Relaxed structures from a DFT study of the etch step *NbBr4 + *Br → NbBr5(g) (the Nb is an adatom, and takes Br from the terrace) on Nb(110) with 0.8 Br per nm² on its terrace

They can include metastable forms and reference structures, such as a clean host or a free molecule. Learned potentials proposed many of the starting structures, and made any amorphous part.

A slab (5 Br and 65 Nb atoms), relaxed in r2SCAN+rVV10 with the first 32 atoms held:
70
Lattice="11.4108 0 0 -3.8036 10.7582 0 0 0 22.5" pbc="T T F"
Nb 0.951 1.345 6
Nb 3.804 1.345 6
Nb 6.656 1.345 6
Nb 9.509 1.345 6
Nb 0 4.034 6
Nb 2.853 4.034 6
Nb 5.705 4.034 6
Nb 8.558 4.034 6
Nb -0.951 6.724 6
Nb 1.902 6.724 6
Nb 4.755 6.724 6
Nb 7.607 6.724 6
Nb -1.902 9.413 6
Nb 0.951 9.413 6
Nb 3.804 9.413 6
Nb 6.656 9.413 6
Nb 0 0 8.329
Nb 2.853 0 8.329
Nb 5.705 0 8.329
Nb 8.558 0 8.329
Nb -0.951 2.69 8.329
Nb 1.902 2.69 8.329
Nb 4.755 2.69 8.329
Nb 7.607 2.69 8.329
Nb -1.902 5.379 8.329
Nb 0.951 5.379 8.329
Nb 3.804 5.379 8.329
Nb 6.656 5.379 8.329
Nb -2.853 8.069 8.329
Nb 0 8.069 8.329
Nb 2.853 8.069 8.329
Nb 5.705 8.069 8.329
Nb 9.514 1.351 10.639
Nb 2.878 4.006 10.634
Nb -0.978 6.733 10.634
Nb 1.937 6.732 10.606
Nb 4.794 6.719 10.638
Nb 7.603 6.721 10.633
Nb 6.644 9.418 10.561
Nb 3.814 1.333 10.706
Nb 6.664 1.346 10.654
Nb 0.94 1.357 10.68
Nb 0.002 4.001 10.676
Nb 5.718 4.025 10.692
Nb 8.554 4.034 10.666
Nb -1.909 9.446 10.666
Nb 0.932 9.424 10.716
Nb 3.805 9.405 10.689
Nb 0.931 5.322 12.781
Nb 8.597 0.032 12.866
Nb 7.655 2.679 12.893
Nb 6.755 5.353 12.928
Nb 9.402 5.448 12.947
Nb -0.106 8.093 12.915
Nb 5.761 8.117 12.892
Nb 8.501 8.111 12.858
Nb 7.504 10.71 12.903
Nb 2.81 0.037 12.96
Nb 5.721 0.005 12.959
Nb 4.866 2.613 12.977
Nb 1.99 2.691 13.047
Nb 3.847 5.335 13.003
Nb 2.866 7.997 12.976
Nb -0.94 2.701 13.077
Nb 2.024 6.174 14.898
Br 0.832 1.244 15.004
Br -0.496 4.751 15.145
Br 4.603 7.047 15.08
Br 1.286 8.83 15.139
Br 3.382 3.72 15.224

A slab (5 Br and 65 Nb atoms), relaxed in r2SCAN+rVV10 with the first 32 atoms held:
70
Lattice="11.4108 0 0 -3.8036 10.7582 0 0 0 22.5" pbc="T T F"
Nb 0.951 1.345 6
Nb 3.804 1.345 6
Nb 6.656 1.345 6
Nb 9.509 1.345 6
Nb 0 4.034 6
Nb 2.853 4.034 6
Nb 5.705 4.034 6
Nb 8.558 4.034 6
Nb -0.951 6.724 6
Nb 1.902 6.724 6
Nb 4.755 6.724 6
Nb 7.607 6.724 6
Nb -1.902 9.413 6
Nb 0.951 9.413 6
Nb 3.804 9.413 6
Nb 6.656 9.413 6
Nb 0 0 8.329
Nb 2.853 0 8.329
Nb 5.705 0 8.329
Nb 8.558 0 8.329
Nb -0.951 2.69 8.329
Nb 1.902 2.69 8.329
Nb 4.755 2.69 8.329
Nb 7.607 2.69 8.329
Nb -1.902 5.379 8.329
Nb 0.951 5.379 8.329
Nb 3.804 5.379 8.329
Nb 6.656 5.379 8.329
Nb -2.853 8.069 8.329
Nb 0 8.069 8.329
Nb 2.853 8.069 8.329
Nb 5.705 8.069 8.329
Nb 2.812 4.041 10.63
Nb 5.689 4.053 10.642
Nb -0.949 6.717 10.648
Nb 4.734 6.763 10.631
Nb -1.893 9.407 10.617
Nb 0.945 9.389 10.617
Nb 3.793 9.418 10.648
Nb 6.672 9.429 10.575
Nb 0.963 1.338 10.684
Nb 3.793 1.343 10.659
Nb 6.675 1.333 10.677
Nb 9.523 1.351 10.687
Nb -0.007 4.035 10.69
Nb 8.57 4.021 10.711
Nb 1.897 6.725 10.679
Nb 7.587 6.72 10.673
Nb 4.69 2.665 12.831
Nb -2.845 8.099 12.825
Nb -0.894 2.674 12.889
Nb -0.008 8.075 12.904
Nb 2.769 8.147 12.931
Nb 5.719 8.191 12.884
Nb -0.922 10.679 12.939
Nb 1.907 10.663 12.909
Nb 4.837 10.697 12.894
Nb 7.65 2.647 13.048
Nb -1.895 5.377 12.956
Nb 0.848 5.448 12.992
Nb 3.737 5.393 12.989
Nb 6.589 5.432 12.955
Nb 7.608 10.685 12.964
Nb 1.934 2.718 13.091
Nb 5.246 4.153 14.905
Br 1.38 0.92 15.042
Br 6.032 1.537 15.088
Br 8.012 4.45 15.149
Br 4.881 6.873 15.064
Br 2.376 4.414 15.212

A slab (5 Br and 65 Nb atoms), relaxed in r2SCAN+rVV10 with the first 32 atoms held:
70
Lattice="11.4108 0 0 -3.8036 10.7582 0 0 0 22.5" pbc="T T F"
Nb 0.951 1.345 6
Nb 3.804 1.345 6
Nb 6.656 1.345 6
Nb 9.509 1.345 6
Nb 0 4.034 6
Nb 2.853 4.034 6
Nb 5.705 4.034 6
Nb 8.558 4.034 6
Nb -0.951 6.724 6
Nb 1.902 6.724 6
Nb 4.755 6.724 6
Nb 7.607 6.724 6
Nb -1.902 9.413 6
Nb 0.951 9.413 6
Nb 3.804 9.413 6
Nb 6.656 9.413 6
Nb 0 0 8.329
Nb 2.853 0 8.329
Nb 5.705 0 8.329
Nb 8.558 0 8.329
Nb -0.951 2.69 8.329
Nb 1.902 2.69 8.329
Nb 4.755 2.69 8.329
Nb 7.607 2.69 8.329
Nb -1.902 5.379 8.329
Nb 0.951 5.379 8.329
Nb 3.804 5.379 8.329
Nb 6.656 5.379 8.329
Nb -2.853 8.069 8.329
Nb 0 8.069 8.329
Nb 2.853 8.069 8.329
Nb 5.705 8.069 8.329
Nb 9.499 1.324 10.576
Nb -0.044 4.04 10.635
Nb 2.829 4.043 10.642
Nb 8.55 4.042 10.648
Nb 7.627 6.738 10.617
Nb 1.881 6.759 10.63
Nb -1.894 9.414 10.646
Nb 6.665 9.407 10.618
Nb 3.819 1.338 10.71
Nb 6.655 1.329 10.686
Nb 0.949 1.363 10.674
Nb 5.722 4.019 10.676
Nb -0.953 6.729 10.68
Nb 4.752 6.733 10.659
Nb 0.948 9.418 10.689
Nb 3.813 9.403 10.684
Nb 3.805 5.448 12.83
Nb 7.581 10.736 12.825
Nb 7.691 2.63 12.894
Nb 10.349 2.634 12.885
Nb 6.748 5.403 12.908
Nb 9.405 5.434 12.931
Nb 5.785 8.066 12.934
Nb 8.55 8.076 12.902
Nb 1.933 10.709 12.888
Nb 8.625 0.023 12.967
Nb 1.829 2.733 12.958
Nb 4.808 2.66 13.048
Nb 0.917 5.434 12.991
Nb -0.096 8.142 12.993
Nb -0.947 10.75 12.958
Nb 2.833 8.029 13.093
Nb 2.592 4.426 14.906
Br 4.354 9.139 15.044
Br -0.088 3.856 15.065
Br 5.319 4.556 15.088
Br 3.234 1.717 15.15
Br 1.382 7.044 15.214

A molecule (5 Br and 1 Nb atoms), relaxed in r2SCAN+rVV10:
6
pbc="F F F"
Nb 0 0 0
Br 2.337 -0.531 -0.386
Br -1.586 -0.095 -1.835
Br -0.455 -2.384 0.517
Br -0.754 0.626 2.221
Br 0.458 2.384 -0.517

A slab (5 Br and 65 Nb atoms), relaxed in r2SCAN+rVV10 with the first 32 atoms held:
70
Lattice="11.4108 0 0 -3.8036 10.7582 0 0 0 22.5" pbc="T T F"
Nb 0.951 1.345 6
Nb 3.804 1.345 6
Nb 6.656 1.345 6
Nb 9.509 1.345 6
Nb 0 4.034 6
Nb 2.853 4.034 6
Nb 5.705 4.034 6
Nb 8.558 4.034 6
Nb -0.951 6.724 6
Nb 1.902 6.724 6
Nb 4.755 6.724 6
Nb 7.607 6.724 6
Nb -1.902 9.413 6
Nb 0.951 9.413 6
Nb 3.804 9.413 6
Nb 6.656 9.413 6
Nb 0 0 8.329
Nb 2.853 0 8.329
Nb 5.705 0 8.329
Nb 8.558 0 8.329
Nb -0.951 2.69 8.329
Nb 1.902 2.69 8.329
Nb 4.755 2.69 8.329
Nb 7.607 2.69 8.329
Nb -1.902 5.379 8.329
Nb 0.951 5.379 8.329
Nb 3.804 5.379 8.329
Nb 6.656 5.379 8.329
Nb -2.853 8.069 8.329
Nb 0 8.069 8.329
Nb 2.853 8.069 8.329
Nb 5.705 8.069 8.329
Nb 9.506 1.333 10.612
Nb 2.839 4.021 10.622
Nb 5.744 4.029 10.645
Nb -1.928 9.408 10.612
Nb 3.818 9.406 10.641
Nb 6.66 9.429 10.582
Nb 3.832 1.331 10.675
Nb 6.67 1.324 10.663
Nb 0.955 1.363 10.691
Nb 8.57 4.033 10.65
Nb -0.016 4.051 10.68
Nb -0.963 6.725 10.686
Nb 1.891 6.748 10.708
Nb 4.744 6.723 10.679
Nb 7.598 6.723 10.661
Nb 0.945 9.419 10.676
Nb 1.9 2.65 12.94
Nb 7.69 2.645 12.905
Nb 4.87 2.703 12.933
Nb 10.414 2.671 12.93
Nb 3.872 5.41 12.868
Nb 9.409 5.415 12.899
Nb 8.505 8.123 12.885
Nb -0.126 8.151 12.945
Nb 5.756 8.178 12.947
Nb -0.999 10.694 12.908
Nb 1.971 10.697 12.9
Nb 4.794 10.729 12.893
Nb 7.552 10.738 12.899
Nb 6.755 5.327 12.969
Nb 2.855 8.174 13.022
Nb 0.989 5.384 13.068
Nb 2.998 4.129 14.939
Br 3.584 1.466 14.998
Br 5.131 6.572 14.976
Br 0.328 3.623 15.082
Br 1.287 7.35 15.075
Br 3.199 4.586 17.416

A slab (5 Br and 65 Nb atoms), relaxed in r2SCAN+rVV10 with the first 32 atoms held:
70
Lattice="11.4108 0 0 -3.8036 10.7582 0 0 0 22.5" pbc="T T F"
Nb 0.951 1.345 6
Nb 3.804 1.345 6
Nb 6.656 1.345 6
Nb 9.509 1.345 6
Nb 0 4.034 6
Nb 2.853 4.034 6
Nb 5.705 4.034 6
Nb 8.558 4.034 6
Nb -0.951 6.724 6
Nb 1.902 6.724 6
Nb 4.755 6.724 6
Nb 7.607 6.724 6
Nb -1.902 9.413 6
Nb 0.951 9.413 6
Nb 3.804 9.413 6
Nb 6.656 9.413 6
Nb 0 0 8.329
Nb 2.853 0 8.329
Nb 5.705 0 8.329
Nb 8.558 0 8.329
Nb -0.951 2.69 8.329
Nb 1.902 2.69 8.329
Nb 4.755 2.69 8.329
Nb 7.607 2.69 8.329
Nb -1.902 5.379 8.329
Nb 0.951 5.379 8.329
Nb 3.804 5.379 8.329
Nb 6.656 5.379 8.329
Nb -2.853 8.069 8.329
Nb 0 8.069 8.329
Nb 2.853 8.069 8.329
Nb 5.705 8.069 8.329
Nb 0.933 1.332 10.611
Nb 9.508 1.345 10.597
Nb 6.673 1.359 10.612
Nb 8.551 4.014 10.612
Nb 6.662 9.434 10.611
Nb 3.804 1.345 10.661
Nb 2.869 4.016 10.672
Nb 5.708 4.033 10.677
Nb 0.011 4.05 10.69
Nb -0.974 6.734 10.675
Nb 1.902 6.723 10.7
Nb 4.778 6.715 10.672
Nb 7.607 6.724 10.661
Nb -1.905 9.416 10.678
Nb 0.934 9.431 10.675
Nb 3.792 9.398 10.69
Nb 8.588 0.044 12.878
Nb 11.37 0.028 12.907
Nb 2.767 0.066 12.923
Nb 5.719 0.101 12.898
Nb 1.886 2.588 12.899
Nb 4.839 2.627 12.926
Nb 10.429 2.645 12.877
Nb 7.642 2.665 12.907
Nb 6.746 5.32 12.926
Nb 9.417 5.332 12.897
Nb 5.797 8.118 12.899
Nb 8.466 8.129 12.924
Nb 0.906 5.312 12.969
Nb 3.838 5.356 13.015
Nb -0.035 8.093 13.018
Nb 2.901 8.133 12.969
Nb 1.908 6.72 15.027
Br 2.511 4.054 15.063
Br -0.805 6.397 15.064
Br 4.621 7.04 15.064
Br 1.307 9.385 15.064
Br 1.904 6.72 17.586
